Relaxed structures: GaV on amorphous Al2O3

The learned potential PET-MAD made the oxide and the electrode by melting and quenching. DFT then relaxed the atoms toward forces of 0.1 eV/Å.

A periodic stack of oxide and electrode (Al58Ga37O87V37), relaxed in r2SCAN:
219
Lattice="10.5 0 0 0 10.5 0 0 0 28.3013" pbc="T T T"
O 8.789 2.519 0.192
O 0.647 6.812 0.297
O 6.257 6.827 0.444
O 8.68 8.431 0.376
Al 1.433 3.143 0.459
Al 8.293 10.241 0.491
O 4.233 10.327 0.486
O 8.883 5.932 0.552
O 3.239 2.661 0.719
Al 4.571 1.45 0.791
O 1.695 9.552 1.1
O 0.042 4.105 1.154
Al 4.974 5.869 1.185
Al 7.318 7.871 1.344
O 0.834 1.607 1.418
O 3.349 6.473 1.477
O 6.843 9.504 1.568
Al 10.314 5.792 1.709
O 8.478 0.748 2.004
Al 9.1 2.451 1.952
O 5.752 1.544 2.093
O 7.74 3.599 2.485
O 5.637 5.184 2.627
Al 6.85 0.227 2.821
Al 1.955 9.619 2.813
O 0.996 6.449 2.888
O 7.289 7.171 2.976
Al 7.544 5.303 3.143
Al 2.693 6.632 3.092
Al 0.934 1.428 3.208
Al 6.359 2.754 3.229
O 9.3 5.664 3.327
O 2.651 0.653 3.414
O 10.129 2.616 3.422
O 0.369 10.188 3.524
O 2.724 8.3 3.757
O 7.157 1.448 4.194
O 5.009 3.23 4.218
O 3.194 5.387 4.179
O 6.033 9.595 4.152
Al 4.994 5.051 4.376
Al 0.05 6.322 4.407
Al 6.54 7.894 4.388
O 6.952 4.847 4.765
O 5.261 6.802 4.938
O 1.397 2.136 5.044
Al 0.026 3.25 5.035
Al 2.615 0.917 5.19
O 0.394 7.875 5.232
Al 0.09 9.644 5.177
O 0.739 4.895 5.272
Al 2.476 8.38 5.599
Al 5.329 10.227 5.706
O 4.243 1.174 5.842
Al 7.828 1.489 5.83
O 7.565 8.007 5.831
O 1.752 9.989 5.848
Al 4.954 2.845 5.946
O 9.018 2.91 5.888
Al 2.507 5.103 5.939
O 9.21 10.453 5.932
Al 7.74 4.167 6.201
O 4.23 8.924 6.188
O 4.104 4.342 6.286
O 2.863 6.834 6.41
O 6.623 2.793 6.526
O 6.789 0.139 6.623
Al 4.626 7.202 6.558
Al 8.056 9.431 6.805
O 8.361 5.468 7.098
Al 7.597 6.961 7.375
O 5.846 6.827 7.731
O 8.318 8.402 8.187
Ga 1.22 4.424 8.535
Ga 0.345 6.66 9.576
Ga 6.085 6.102 9.67
Ga 4.877 3.545 9.776
Ga 0.86 10.27 9.805
Ga 7.319 2.54 9.994
Ga 9.316 8.778 9.98
Ga 0.11 2.65 10.058
Ga 8.384 5.294 10.455
Ga 5.606 9.021 10.549
Ga 3.147 9.287 10.586
Ga 7.632 0.187 10.798
Ga 2.58 3.886 10.856
Ga 2.53 1.283 11.326
Ga 4.324 5.696 11.441
V 0.224 5.003 11.594
Ga 2.03 6.924 11.552
V 10.202 0.842 12.057
Ga 6.398 3.991 12.061
Ga 6.48 7.139 12.128
V 9.873 7.199 12.141
V 8.981 3.116 12.154
Ga 5.87 1.58 12.349
Ga 1.091 9.168 12.439
V 1.061 3.005 12.714
V 8.336 8.873 12.727
V 3.952 10.419 13.041
V 8.176 5.552 13.17
V 6.13 9.594 13.16
V 3.91 3.036 13.307
V 4.035 7.683 13.313
V 2.66 5.045 13.531
Ga 8.089 0.831 13.595
V 1.606 0.878 13.749
V 1.031 6.842 14.011
Ga 5.416 5.285 14.139
V 7.476 3.313 14.347
V 10.165 4.639 14.268
V 9.986 2.075 14.604
V 10.089 9.763 14.567
V 6.414 7.532 14.722
Ga 2.243 8.995 14.717
Ga 9.11 7.37 14.806
V 5.923 1.327 14.981
Ga 3.485 1.387 15.275
V 1.526 3.041 15.32
V 4.684 9.588 15.314
V 7.388 9.578 15.447
V 3.886 6.966 15.52
V 7.656 5.411 15.704
V 4.098 3.858 15.766
Ga 1.853 5.513 16.001
V 8.098 1.271 16.323
V 1.374 0.324 16.424
V 0.662 7.913 16.533
V 9.229 3.49 16.596
Ga 6.461 3.212 16.86
V 9.99 5.86 16.912
V 5.657 5.755 16.982
V 5.168 0.753 17.166
V 8.111 7.483 17.184
Ga 5.694 8.277 17.224
V 0.203 1.66 17.296
Ga 3.112 8.722 17.346
Ga 9.55 9.774 17.299
Ga 2.872 2.369 17.649
Ga 3.496 4.985 18.02
Ga 0.957 4.071 18.07
Ga 7.22 10.045 18.161
Ga 7.802 5.126 18.282
V 1.527 6.692 18.669
Ga 1.19 9.456 18.896
Ga 3.313 0.28 19.005
V 9.954 7.623 18.951
Al 6.459 5.483 20.553
O 1.978 6.357 20.577
O 9.575 7.432 20.857
O 4.846 4.779 21.182
O 7.739 4.614 21.328
O 6.621 7.074 21.319
Al 3.454 5.873 21.538
Al 0.586 6.831 21.607
O 6.104 2.024 21.666
O 7.235 9.377 21.771
Al 8.168 7.896 21.872
Al 6.67 0.492 22.26
Al 5.356 3.399 22.394
O 4.028 7.366 22.358
Al 5.615 8.309 22.352
Al 8.944 4.484 22.459
O 10.489 5.309 22.461
O 5.056 10.045 22.703
O 1.158 7.802 22.94
O 2.618 5.328 23.01
O 4.101 2.387 23.346
O 8.899 7.573 23.542
O 7.638 0.891 23.605
O 5.839 4.454 23.72
Al 4.231 0.593 23.78
O 9.023 3.535 23.819
Al 2.734 7.126 23.794
Al 1.102 4.999 23.864
O 6.32 7.623 23.869
O 2.556 0.842 24.44
Al 5.694 6.015 24.417
Al 8.23 2.183 24.495
Al 2.799 2.629 24.525
Al 10.494 7.694 24.477
O 1.252 3.405 24.625
O 2.993 8.695 24.806
O 1.204 6.409 24.909
O 4.087 6.444 25.018
Al 7.789 7.698 25.034
O 0.224 9.439 25.044
O 5.195 0.669 25.31
Al 1.883 9.962 25.288
O 9.587 1.509 25.48
O 7.864 9.44 25.604
Al 5.345 2.334 25.832
O 7.058 2.582 25.781
O 6.834 6.278 25.824
O 3.787 3.168 25.894
Al 9.412 10.293 25.936
Al 0.12 2.887 25.989
O 9.379 7.383 26.043
Al 4.058 7.885 25.994
Al 6.347 10.107 26.273
O 9.913 4.306 26.598
O 5.392 8.736 26.563
O 2.027 10.231 27.009
O 1.072 2.156 27.301
Al 6.464 5.658 27.391
O 3.071 7.706 27.472
O 7.178 0.545 27.577
Al 7.239 2.416 27.596
Al 3.783 3.688 27.626
O 5.347 2.385 27.689
O 9.809 10.416 27.693
O 7.308 4.233 27.777
Al 9.622 7.23 27.772
O 2.251 4.616 27.907
O 4.811 5.096 27.886
Al 9.087 4.27 28.092
Al 0.886 0.518 28.226
Al 2.28 6.332 28.248
Al 2.993 9.35 28.2

A periodic stack of oxide and electrode (Al58Ga37O87V37), relaxed in r2SCAN:
219
Lattice="10.5 0 0 0 10.5 0 0 0 27.6715" pbc="T T T"
O 2.337 1.68 0.18
O 7.156 2.359 0.264
O 2.2 9.727 0.455
O 6.771 7.4 0.556
Al 8.273 1.066 0.718
Al 2.08 7.889 0.723
O 4.032 7.883 0.994
Al 0.046 9.907 1.036
O 5.121 3.539 1.081
Al 6.952 4.013 1.146
O 0.243 3.02 1.24
Al 1.346 4.515 1.306
O 2.141 6.254 1.534
Al 2.48 0.661 1.57
O 0.493 8.22 1.684
O 10.318 5.232 2.049
O 8.991 0.195 2.083
O 6.667 5.408 2.328
Al 7.164 7.082 2.313
O 0.969 0.372 2.368
Al 4.132 3.197 2.501
O 7.942 3.389 2.48
Al 9.676 3.628 2.518
O 3.688 1.43 2.742
O 2.617 4.108 2.661
Al 10.455 6.87 2.702
Al 4.441 8.086 2.689
O 8.734 7.18 3.143
O 6.15 8.343 3.086
Al 2.61 5.818 3.174
Al 10.088 0.707 3.429
O 4.09 6.62 3.623
O 3.587 9.33 3.619
O 9.984 2.464 3.852
O 5.122 3.608 3.913
Al 7.02 4.362 3.907
O 1.177 6.446 3.976
Al 4.146 0.448 4.145
O 8.896 4.87 4.582
O 5.877 0.3 4.655
Al 6.356 9.062 4.768
O 9.981 10.19 4.772
O 6.698 5.985 4.859
Al 8.421 6.661 4.937
O 7.376 2.968 5.119
Al 9.137 3.228 5.245
Al 5.034 6.456 5.23
O 7.81 8.451 5.432
Al 4.237 3.635 5.489
Al 3.294 8.868 5.487
O 2.663 2.8 5.635
O 4.982 8.221 5.588
O 3.34 0.142 5.752
Al 6.543 1.595 5.84
Al 1.01 6.558 5.781
O 9.884 7.293 5.815
Al 9.447 9.061 5.933
O 4.131 5.242 5.986
O 2.149 7.825 6.095
O 4.973 2.243 6.399
O 0.988 4.967 6.449
O 10.075 2.517 6.584
Al 1.237 3.3 6.674
O 7.711 0.901 6.848
Al 3.347 1.555 6.857
Al 9.279 1.079 7.546
O 9.883 9.856 7.477
O 2.039 2.212 7.906
Ga 6.033 6.528 8.403
Ga 0.783 6.62 9.2
Ga 10.193 8.966 9.24
Ga 5.039 4.386 9.506
Ga 1.686 1.367 9.551
Ga 9.711 4.651 9.72
Ga 3.18 6.544 9.763
Ga 7.789 7.948 9.873
Ga 3.595 10.342 9.921
Ga 9.588 1.527 10.046
Ga 4.969 1.91 10.089
Ga 5.24 8.387 10.053
Ga 7.359 5.414 10.531
Ga 7.334 1.5 11.312
V 8.908 9.695 11.429
V 1.129 0.038 11.579
V 4.97 6.095 11.553
Ga 3.324 4.075 11.664
Ga 0.837 2.667 11.768
Ga 0.541 5.382 11.807
Ga 0.865 8.05 11.811
V 5.959 3.594 11.923
V 3.575 8.691 11.975
V 8.791 3.894 12.088
V 5.312 10.454 12.104
V 3.183 1.545 12.286
Ga 8.951 7.019 12.291
V 6.678 8.425 12.37
V 2.758 6.448 12.493
V 9.384 1.284 12.752
V 6.791 5.672 13.139
V 9.816 9.366 13.534
V 7.435 0.18 13.687
V 4.919 7.427 13.768
V 1.206 1.043 13.936
V 1.789 4.077 13.855
V 4.569 4.381 13.937
Ga 5.179 1.756 14.039
V 7.391 3.067 14.108
V 3.417 10.313 14.139
V 0.432 6.716 14.173
V 1.957 8.568 14.22
Ga 10.009 3.046 14.464
Ga 8.846 5.21 14.555
V 7.797 7.624 14.592
Ga 2.961 6.239 14.892
V 5.717 9.565 14.986
V 9.394 0.775 15.325
V 2.913 2.39 15.255
V 6.373 5.261 15.477
V 0.708 4.957 15.884
Ga 10.203 8.498 15.892
Ga 6.963 1.226 16.145
V 7.846 9.377 16.129
V 1.532 0.086 16.262
V 3.591 8.52 16.346
V 8.249 3.437 16.395
V 5.361 3.178 16.482
V 3.282 4.391 16.471
Ga 4.371 0.573 16.557
V 0.791 2.475 16.582
V 8.6 6.444 16.746
Ga 6.138 7.611 16.727
V 1.74 7.192 16.768
Ga 9.765 10.491 17.748
Ga 3.057 2.225 17.86
Ga 4.072 6.563 17.943
Ga 6.843 4.998 18.063
Ga 9.763 4.304 18.202
Ga 1.69 4.844 18.413
Ga 1.46 9.128 18.445
Ga 10.441 6.854 18.523
Ga 8.303 8.35 18.518
Ga 4.635 4.278 18.89
Al 2.736 1.024 19.949
O 1.879 9.999 20.278
O 7.791 8.338 20.446
O 7.369 0.957 20.695
O 4.234 1.534 20.788
O 9.798 0.727 21.018
O 1.878 2.182 21.037
O 4.605 4.162 20.956
Al 8.438 9.911 21.134
O 9.652 3.581 21.248
O 5.17 9.616 21.161
Al 5.696 0.726 21.345
Al 8.696 2.087 21.254
Al 7.296 7.035 21.546
Al 0.61 10.165 21.487
Al 3.469 2.924 21.61
O 5.484 6.961 21.658
Al 0.805 3.367 21.772
O 7.254 5.185 21.93
O 9.998 8.852 21.852
Al 5.46 5.239 22.012
O 2.21 4.42 22.151
Al 4.693 8.444 22.253
O 8.194 2.458 22.945
O 8.026 10.027 22.871
O 5.901 1.317 22.995
Al 8.258 4.242 23.117
O 7.928 7.398 23.153
O 3.174 8.535 23.216
O 1.109 10.481 23.197
O 3.77 2.813 23.402
O 0.62 2.746 23.483
Al 9.175 8.687 23.465
Al 3.161 4.453 23.625
O 4.771 5.24 23.706
Al 7.569 0.983 23.818
O 5.514 8.696 23.837
Al 1.672 8.989 23.992
O 9.618 4.902 24.067
Al 0.385 1.203 24.283
Al 4.976 1.861 24.428
O 0.189 8.126 24.408
Al 6.917 7.95 24.515
Al 0.503 4.041 24.664
O 7.302 4.4 24.713
O 9.267 0.709 24.793
Al 4.116 9.286 24.808
O 2.046 4.934 24.881
O 3.967 0.566 25.102
O 8.262 8.831 25.201
O 6.529 0.992 25.3
Al 5.656 4.974 25.317
O 2.446 9.289 25.537
O 1.304 1.383 25.738
O 6.508 6.687 25.712
O 5.094 3.261 25.786
Al 8.752 4.604 25.808
O 10.137 3.499 26.125
Al 0.058 7.62 26.132
Al 8.998 10.169 26.245
O 9.312 6.365 26.348
O 5.154 8.902 26.314
Al 2.658 0.42 26.483
Al 2.56 5.542 26.515
O 4.311 5.943 26.511
Al 6.008 10.442 26.639
O 1.617 7.049 26.807
Al 7.72 6.58 27.024
O 10.126 9.04 27.074
Al 0.684 2.364 27.263
O 7.605 4.844 27.339
Al 5.111 7.415 27.286
Al 5.415 2.453 27.369
O 1.902 4.214 27.374
O 7.59 10.252 27.39
O 9.871 0.951 27.517
O 4.836 0.833 27.572

A periodic stack of oxide and electrode (Al58Ga37O87V37), relaxed in r2SCAN:
219
Lattice="10.5 0 0 0 10.5 0 0 0 28.4481" pbc="T T T"
O 8.62 8.438 0.076
O 0.505 0.013 0.291
O 6.297 0.036 0.426
O 8.514 1.782 0.504
O 6.05 7.432 0.544
Al 6.808 5.885 0.8
Al 9.724 7.228 0.823
Al 6.947 8.897 0.773
Al 10.027 1.141 1.104
Al 3.746 6.028 1.401
Al 2.599 1.517 1.512
O 5.317 5.064 1.53
Al 2.219 8.762 1.535
O 8.377 6.405 1.712
Al 7.372 0.915 1.802
O 0.727 7.659 1.825
O 0.9 1.92 2.11
O 3.533 2.856 2.172
O 6.338 2.189 2.336
O 3.498 7.665 2.314
O 2.643 10.373 2.301
O 2.451 5.263 2.443
O 7.213 9.588 2.444
Al 5.258 3.493 2.515
O 9.142 0.782 2.639
Al 1.274 6.43 3.104
Al 8.548 5.978 3.394
Al 10.446 1.386 3.616
Al 2.79 3.779 3.551
O 10.295 5.575 3.584
O 7.514 4.662 3.834
O 4.484 4.246 3.99
Al 2.58 0.241 4.05
Al 7.152 8.937 4.064
O 8.361 7.572 4.242
Al 3.853 7.839 4.152
O 1.953 7.427 4.413
O 5.708 7.934 4.358
O 0.857 0.078 4.503
O 2.879 1.937 4.474
O 10.079 2.712 4.65
O 3.637 9.562 4.788
O 1.778 4.482 4.885
Al 10.494 4.434 5.034
O 7.251 10.133 5.444
O 5.654 2.233 5.459
Al 7.548 4.367 5.555
Al 4.582 4.946 5.574
O 4.054 6.645 5.606
Al 3.998 2.181 5.848
O 9.063 5.417 5.837
Al 8.867 7.207 5.916
Al 6.938 1.325 6.119
Al 5.757 7.235 6.066
Al 1.52 7.482 6.144
O 10.319 8.178 6.136
O 6.186 5.383 6.155
Al 0.452 9.885 6.158
O 8.061 2.752 6.267
Al 9.796 2.311 6.468
O 3.628 3.808 6.541
Al 3.705 9.696 6.613
O 7.409 7.736 6.744
O 10.056 0.662 6.826
O 0.351 3.65 6.806
Al 1.949 4.379 6.848
O 2.019 9.103 6.763
O 3.676 0.901 6.991
O 5.142 8.737 7.012
O 1.522 6.082 7.153
Al 6.843 9.372 7.266
O 6.687 0.57 7.707
Ga 3.907 1.693 8.968
Ga 1.014 5.974 9.215
Ga 8.105 2.851 9.452
Ga 2.582 3.903 9.633
V 6.918 0.711 9.67
Ga 5.513 3.639 9.688
Ga 8.063 8.871 10
Ga 3.032 10.359 10.275
Ga 0.937 1.948 10.435
Ga 9.435 6.668 10.489
V 9.2 0.7 10.645
V 9.957 4.041 10.639
Ga 1.141 8.27 10.564
Ga 5.624 8.89 10.693
Ga 7.379 4.852 11.015
V 5.235 6.204 10.995
V 2.832 6.12 11.098
Ga 5.828 2.038 11.781
V 3.474 8.281 11.798
V 1.371 4.444 11.953
V 8.297 2.511 12.086
V 4.271 4.23 12.074
V 7.369 7.295 12.146
V 7.349 10.342 12.08
V 1.404 10.228 12.241
Ga 2.663 2.114 12.293
V 9.567 8.575 12.367
V 4.272 0.158 12.633
V 9.194 5.311 12.7
V 1.252 7.107 12.943
V 0.255 2.769 13.058
Ga 9.578 0.505 13.247
V 4.415 6.459 13.369
V 6.478 4.101 13.51
Ga 5.756 8.843 13.523
V 6.892 1.103 14.034
V 2.723 4.243 13.967
V 3.152 8.994 13.952
Ga 4.507 2.384 14.208
Ga 0.436 5.136 14.513
Ga 6.929 6.498 14.532
V 2.168 0.932 14.564
Ga 8.687 3.309 14.583
V 9.475 7.176 14.568
V 8.138 9.189 14.595
Ga 0.614 9.161 14.682
V 2.412 6.844 15.09
V 4.722 4.936 15.329
V 4.856 0.108 15.437
V 0.725 2.74 15.607
Ga 4.776 7.81 15.703
Ga 8.947 1.116 15.807
V 6.312 2.329 15.992
V 2.779 9.46 16.305
V 3.233 2.18 16.511
Ga 7.239 4.633 16.525
Ga 2.367 4.656 16.545
V 0.598 7.05 16.801
V 9.549 9.259 16.824
V 0.741 0.683 16.874
Ga 9.763 4.803 16.902
Ga 8.075 7.237 16.999
Ga 7.098 10.138 17.097
V 2.955 7.007 17.437
V 5.061 1.121 17.713
Ga 4.861 3.806 17.801
Ga 5.651 6.417 17.818
Ga 4.722 9.044 18.119
Ga 7.375 2.365 18.327
Ga 0.883 2.86 18.253
Ga 1.161 8.946 18.287
Ga 2.73 0.568 18.495
Ga 9.511 0.753 18.688
Ga 1.088 5.333 18.766
O 9.28 0.747 20.611
Al 8.055 2.02 21.113
Al 8.575 9.831 21.425
O 10.215 9.053 21.485
O 2.549 9.563 21.541
O 6.852 3.245 21.644
O 3.105 6.423 21.744
O 7.208 0.398 21.822
O 4.658 1.219 21.812
O 6.774 5.829 21.75
O 1.284 1.527 21.918
O 5.173 8.603 21.906
O 9.236 3.15 21.97
O 9.558 5.878 22.034
Al 1.017 10.158 22.036
O 3.56 3.442 22.135
Al 3.354 8.115 22.09
Al 8.077 4.731 22.18
O 7.999 8.315 22.199
Al 3.01 1.689 22.299
Al 5.293 2.874 22.266
Al 6.451 7.387 22.32
Al 9.679 7.577 22.325
Al 5.601 10.306 22.354
Al 0.305 2.862 22.713
Al 2.812 5.006 22.687
O 1.099 4.47 23.051
Al 10.23 5.537 23.842
O 0.132 7.316 23.838
O 0.747 9.979 23.764
O 3.032 8.017 23.858
O 2.975 1.237 24.014
O 5.401 2.719 24.03
O 8.359 5.087 24.005
O 6.034 7.15 24.068
O 5.416 10.323 24.101
O 3.76 5.264 24.262
O 0.302 2.279 24.389
Al 4.269 6.979 24.621
Al 1.436 0.75 24.838
Al 1.332 8.413 24.798
Al 4.557 1.308 24.899
Al 7.155 6.001 24.98
Al 4.799 4.025 25.116
O 0.084 5.045 25.619
Al 5.67 9.408 25.653
O 5.965 5.065 25.771
O 2.07 9.802 25.812
O 3.892 2.775 25.963
Al 0.264 3.156 25.99
O 1.98 7.062 26.078
O 4.577 7.983 26.113
O 7.282 9.193 26.141
O 8.323 6.644 26.191
O 4.897 0.338 26.402
O 10.344 8.829 26.401
O 1.232 1.588 26.497
Al 8.672 8.372 26.68
O 9.193 3.381 26.817
Al 9.124 5.228 26.978
Al 1.376 5.688 27.045
Al 2.645 2.491 27.111
O 1.636 3.929 27.186
Al 3.216 7.695 27.202
Al 1.088 9.778 27.28
O 6.186 2.536 27.639
Al 5.269 1.131 27.917
Al 7.791 3.022 27.89
O 10.368 6.088 28.036
O 7.755 4.809 28.208
O 3.046 6.233 28.231
O 2.435 8.88 28.253
O 3.425 1.519 28.389

A periodic stack of oxide and electrode (Al58Ga37O87V37), relaxed in r2SCAN:
219
Lattice="10.5 0 0 0 10.5 0 0 0 27.5554" pbc="T T T"
O 8.931 5.729 0.011
O 8.232 0.427 0.262
Al 4.823 5.224 0.344
Al 7.699 6.965 0.504
O 5.247 3.425 0.594
O 5.917 6.527 0.633
O 4.488 0.803 1
O 3.16 5.567 0.989
O 3.759 8.504 1.114
Al 2.893 10.185 1.22
Al 0.775 2.164 1.261
O 0.728 6.372 1.332
O 7.162 8.591 1.267
Al 6.875 3.254 1.412
Al 2.237 7.503 1.359
O 1.588 3.69 1.498
Al 5.436 8.131 1.685
Al 8.523 0.765 1.937
O 1.493 9.111 1.899
O 2.104 1.179 1.958
O 8.432 6.721 2.243
O 6.972 1.634 2.264
O 9.906 1.842 2.362
Al 5.408 0.825 2.501
Al 2.1 5.139 2.518
O 9.194 9.739 2.489
O 6.896 4.462 2.607
Al 10.095 6.254 2.702
Al 8.095 8.396 2.796
O 5.515 9.643 2.855
Al 2.795 2.386 3.135
O 2.574 6.902 3.094
Al 0.278 9.237 3.172
O 5.76 7.254 3.252
O 3.306 4.095 3.38
O 4.323 1.613 3.636
O 0.579 5.104 3.658
Al 6.638 5.802 3.671
O 10.103 7.696 3.774
Al 10.403 1.47 4.047
O 1.457 2.264 4.297
O 7.654 8.488 4.533
Al 5.864 8.944 4.469
O 0.425 10.328 4.499
O 8.807 1.054 4.694
Al 2.997 7.345 4.752
O 7.966 5.846 4.931
Al 3.962 4.453 5.015
O 5.644 4.982 5.017
O 4.356 8.41 5.244
O 5.946 0.121 5.281
Al 9.025 7.355 5.292
Al 4.695 1.539 5.444
Al 0.998 5.139 5.42
O 2.757 5.711 5.45
O 6.285 2.553 5.649
Al 7.205 4.15 5.592
Al 7.361 1.167 5.693
O 3.612 2.973 5.87
O 2.002 8.355 5.861
Al 9.756 0.003 6.072
O 3.199 0.603 6.083
Al 1.972 2.11 6.057
O 10.444 6.375 6.088
O 8.656 3.444 6.187
O 1.045 3.728 6.433
O 9.73 8.726 6.413
Al 3.396 9.378 6.506
O 0.313 1.395 6.65
Al 0.678 7.775 6.892
O 8.247 0.455 7.032
Al 10.037 3.068 7.176
O 1.398 7.515 8.435
Ga 7.475 0.396 8.747
Ga 3.91 8.837 8.942
Ga 5.052 0.895 9.012
Ga 9.527 4.184 9.449
Ga 3.585 2.916 9.728
Ga 9.195 9.059 9.84
Ga 7.392 2.813 10.017
V 1.371 8.365 10.02
Ga 1.226 3.082 10.202
Ga 5.472 7.03 10.326
Ga 9.633 6.712 10.435
V 2.855 5.968 10.515
V 2.968 0.237 10.615
Ga 0.266 0.409 10.659
Ga 5.182 4.455 10.894
V 8.091 0.43 11.136
V 7.756 5.074 11.302
Ga 5.61 10.222 11.329
V 3.634 8.458 11.505
V 7.358 8.126 11.615
V 9.527 2.506 11.677
V 0.198 4.802 11.859
Ga 4.334 2.188 12.164
V 1.42 6.999 12.186
V 1.816 1.631 12.349
V 2.725 4.338 12.369
Ga 9.495 9.091 12.472
V 1.603 9.503 12.458
Ga 7.124 2.561 12.599
V 4.279 6.329 12.672
V 9.302 6.687 13.004
V 9.998 0.84 13.313
V 5.587 8.459 13.309
V 3.871 10.48 13.284
V 7.312 0.054 13.55
Ga 6.873 6.238 13.471
V 8.768 4.431 13.601
V 5.259 4.177 13.699
Ga 0.463 3.115 13.898
V 0.791 5.637 14.238
V 3.041 8.232 14.318
V 3.012 2.72 14.416
V 5.473 1.828 14.493
Ga 1.75 0.195 14.614
V 7.845 8.434 14.569
V 0.236 8.238 14.675
V 8.486 2.216 14.874
Ga 3.255 5.457 14.892
V 5.25 6.982 15.32
Ga 5.358 9.801 15.44
V 8.929 6.411 15.518
Ga 7.096 4.32 15.571
Ga 9.381 10.397 15.565
V 9.985 4.151 15.984
V 3.43 1.287 16.199
V 0.635 1.736 16.299
V 4.725 3.673 16.301
V 0.998 6.747 16.381
V 6.289 1.779 16.651
Ga 2.025 3.949 16.701
V 1.134 9.474 16.743
Ga 3.344 8.274 17.008
Ga 7.105 7.446 17.153
Ga 9.481 8.334 17.261
Ga 8.787 2.409 17.543
Ga 4.257 5.761 17.684
Ga 7.655 10.363 17.79
Ga 8.847 5.405 17.959
Ga 6.583 4.096 18.137
Ga 5.095 10.292 18.053
Ga 2.479 0.298 18.404
Ga 10.156 0.265 18.431
Ga 4.271 2.397 18.507
Ga 5.255 7.792 18.775
O 9.517 5.817 19.762
O 2.657 0.416 20.415
O 10.375 0.395 20.437
Al 10.28 7.134 20.742
O 1.259 8.206 20.889
O 7.824 1.717 21.005
Al 3.608 1.876 21.025
Al 9.065 4.595 20.951
Al 1.259 9.97 20.967
O 10.222 3.261 21.236
Al 9.476 1.583 21.331
O 7.371 4.367 21.316
O 9.076 8.141 21.436
O 5.019 2.955 21.526
O 0.955 5.879 21.54
O 2.629 3.284 21.741
Al 6.726 2.771 21.757
O 6.311 7.256 21.791
Al 1.138 4.133 21.949
Al 2.153 7.149 22.153
Al 4.126 4.213 22.447
O 3.468 5.88 22.381
O 3.601 8.308 22.379
Al 7.648 8.358 22.375
O 9.106 5.539 22.487
Al 7.266 5.8 22.498
O 1.525 10.279 22.724
O 4.041 0.905 22.831
Al 4.843 7.008 22.813
O 9.496 1.063 23.082
O 5.721 5.13 23.114
O 7.136 9.818 23.07
Al 3.249 9.867 23.089
O 6.638 2.085 23.485
O 0.787 4.444 23.649
Al 7.804 0.728 23.734
Al 10.35 6.019 23.692
O 7.762 7.148 23.744
O 1.125 7.38 23.76
Al 0.472 0.574 23.891
Al 4.912 1.934 24.01
O 4.245 3.558 24.143
O 5.144 6.949 24.645
O 1.159 1.967 24.793
O 3.174 9.297 24.783
Al 5.107 5.048 24.898
Al 0.425 3.591 25.12
Al 6.868 7.074 25.216
Al 1.527 8.471 25.208
O 9.703 5.777 25.304
O 0.656 10.053 25.312
O 8.056 0.53 25.479
O 9.247 3.152 25.501
O 4.695 1.271 25.68
O 6.815 5.254 25.691
Al 4.187 10.027 26.051
Al 1.492 1.026 26.3
Al 8.404 4.581 26.259
O 4.047 4.881 26.361
O 1.022 4.586 26.509
O 7.795 7.948 26.466
O 5.695 9.45 26.549
Al 8.79 1.756 26.659
O 1.285 7.505 26.661
Al 7.397 9.73 26.742
Al 0.127 6.146 26.902
O 2.69 2.495 27.019
O 2.671 10.38 27.017
O 0.108 1.599 27.292
Al 4.37 2.057 27.289
Al 2.488 4.247 27.355
O 7.931 3.154 27.543
